Relaxed structures: Hf8NiPd

A uniaxial stress strained Hf8NiPd along [110]. Positive strain is tensile. The atoms and the rest of the lattice relaxed, so that the only stress is the imposed one.

Hf8NiPd (P4/mmm), relaxed in r2SCAN (VASP):
{"group": "P4/mmm", "cell": {"a": 3.175, "c": 19.887}, "sites": [["Hf", "2g", 0, 0, 0.1868], ["Hf", "2g", 0, 0, 0.4098], ["Hf", "2h", 0.5, 0.5, 0.0802], ["Hf", "2h", 0.5, 0.5, 0.3035], ["Ni", "1a", 0, 0, 0], ["Pd", "1d", 0.5, 0.5, 0.5]]}

Hf8NiPd (P4/mmm), relaxed in PBEsol (Quantum ESPRESSO):
{"group": "P4/mmm", "cell": {"a": 3.156, "c": 19.566}, "sites": [["Hf", "2g", 0, 0, 0.1885], ["Hf", "2g", 0, 0, 0.4095], ["Hf", "2h", 0.5, 0.5, 0.0808], ["Hf", "2h", 0.5, 0.5, 0.3021], ["Ni", "1a", 0, 0, 0], ["Pd", "1d", 0.5, 0.5, 0.5]]}

Hf8NiPd (P4/mmm), -2% uniaxial strain along [110], relaxed in r2SCAN (VASP):
{"group": "Cmmm", "cell": {"a": 4.401, "b": 4.516, "c": 20.086}, "sites": [["Hf", "4k", 0, 0, 0.1867], ["Hf", "4k", 0, 0, 0.4096], ["Hf", "4l", 0, 0.5, 0.0801], ["Hf", "4l", 0, 0.5, 0.3033], ["Ni", "2a", 0, 0, 0], ["Pd", "2c", 0, 0.5, 0.5]]}

Hf8NiPd (P4/mmm), -2% uniaxial strain along [110], relaxed in PBEsol (Quantum ESPRESSO):
{"group": "Cmmm", "cell": {"a": 4.374, "b": 4.485, "c": 19.76}, "sites": [["Hf", "4k", 0, 0, 0.1885], ["Hf", "4k", 0, 0, 0.4093], ["Hf", "4l", 0, 0.5, 0.0807], ["Hf", "4l", 0, 0.5, 0.3017], ["Ni", "2a", 0, 0, 0], ["Pd", "2c", 0, 0.5, 0.5]]}

Hf8NiPd (P4/mmm), -1% uniaxial strain along [110], relaxed in r2SCAN (VASP):
{"group": "Cmmm", "cell": {"a": 4.446, "b": 4.503, "c": 19.983}, "sites": [["Hf", "4k", 0, 0, 0.1868], ["Hf", "4k", 0, 0, 0.4097], ["Hf", "4l", 0, 0.5, 0.0802], ["Hf", "4l", 0, 0.5, 0.3033], ["Ni", "2a", 0, 0, 0], ["Pd", "2c", 0, 0.5, 0.5]]}

Hf8NiPd (P4/mmm), -1% uniaxial strain along [110], relaxed in PBEsol (Quantum ESPRESSO):
{"group": "Cmmm", "cell": {"a": 4.419, "b": 4.474, "c": 19.661}, "sites": [["Hf", "4k", 0, 0, 0.1884], ["Hf", "4k", 0, 0, 0.4094], ["Hf", "4l", 0, 0.5, 0.0807], ["Hf", "4l", 0, 0.5, 0.3019], ["Ni", "2a", 0, 0, 0], ["Pd", "2c", 0, 0.5, 0.5]]}

Hf8NiPd (P4/mmm), +1% uniaxial strain along [110], relaxed in r2SCAN (VASP):
{"group": "Cmmm", "cell": {"a": 4.479, "b": 4.536, "c": 19.792}, "sites": [["Hf", "4k", 0, 0, 0.1869], ["Hf", "4k", 0, 0, 0.41], ["Hf", "4l", 0, 0.5, 0.0803], ["Hf", "4l", 0, 0.5, 0.3036], ["Ni", "2a", 0, 0, 0], ["Pd", "2c", 0, 0.5, 0.5]]}

Hf8NiPd (P4/mmm), +1% uniaxial strain along [110], relaxed in PBEsol (Quantum ESPRESSO):
{"group": "Cmmm", "cell": {"a": 4.454, "b": 4.508, "c": 19.464}, "sites": [["Hf", "4k", 0, 0, 0.1885], ["Hf", "4k", 0, 0, 0.4097], ["Hf", "4l", 0, 0.5, 0.0808], ["Hf", "4l", 0, 0.5, 0.3024], ["Ni", "2a", 0, 0, 0], ["Pd", "2c", 0, 0.5, 0.5]]}

Hf8NiPd (P4/mmm), +2% uniaxial strain along [110], relaxed in r2SCAN (VASP):
{"group": "Cmmm", "cell": {"a": 4.47, "b": 4.581, "c": 19.684}, "sites": [["Hf", "4k", 0, 0, 0.187], ["Hf", "4k", 0, 0, 0.4101], ["Hf", "4l", 0, 0.5, 0.0804], ["Hf", "4l", 0, 0.5, 0.3038], ["Ni", "2a", 0, 0, 0], ["Pd", "2c", 0, 0.5, 0.5]]}

Hf8NiPd (P4/mmm), +2% uniaxial strain along [110], relaxed in PBEsol (Quantum ESPRESSO):
{"group": "Cmmm", "cell": {"a": 4.446, "b": 4.553, "c": 19.35}, "sites": [["Hf", "4k", 0, 0, 0.1885], ["Hf", "4k", 0, 0, 0.4098], ["Hf", "4l", 0, 0.5, 0.0809], ["Hf", "4l", 0, 0.5, 0.3026], ["Ni", "2a", 0, 0, 0], ["Pd", "2c", 0, 0.5, 0.5]]}

Hf8NiPd (P4/mmm), +2% uniaxial strain along [110], other dimensions held, relaxed in r2SCAN (VASP):
{"group": "Cmmm", "cell": {"a": 4.491, "b": 4.581, "c": 19.889}, "sites": [["Hf", "4k", 0, 0, 0.1866], ["Hf", "4k", 0, 0, 0.4103], ["Hf", "4l", 0, 0.5, 0.0802], ["Hf", "4l", 0, 0.5, 0.3042], ["Ni", "2a", 0, 0, 0], ["Pd", "2c", 0, 0.5, 0.5]]}

Hf8NiPd (P4/mmm), +2% uniaxial strain along [110], other dimensions held, relaxed in PBEsol (Quantum ESPRESSO):
{"group": "Cmmm", "cell": {"a": 4.463, "b": 4.553, "c": 19.564}, "sites": [["Hf", "4k", 0, 0, 0.1882], ["Hf", "4k", 0, 0, 0.41], ["Hf", "4l", 0, 0.5, 0.0807], ["Hf", "4l", 0, 0.5, 0.3029], ["Ni", "2a", 0, 0, 0], ["Pd", "2c", 0, 0.5, 0.5]]}
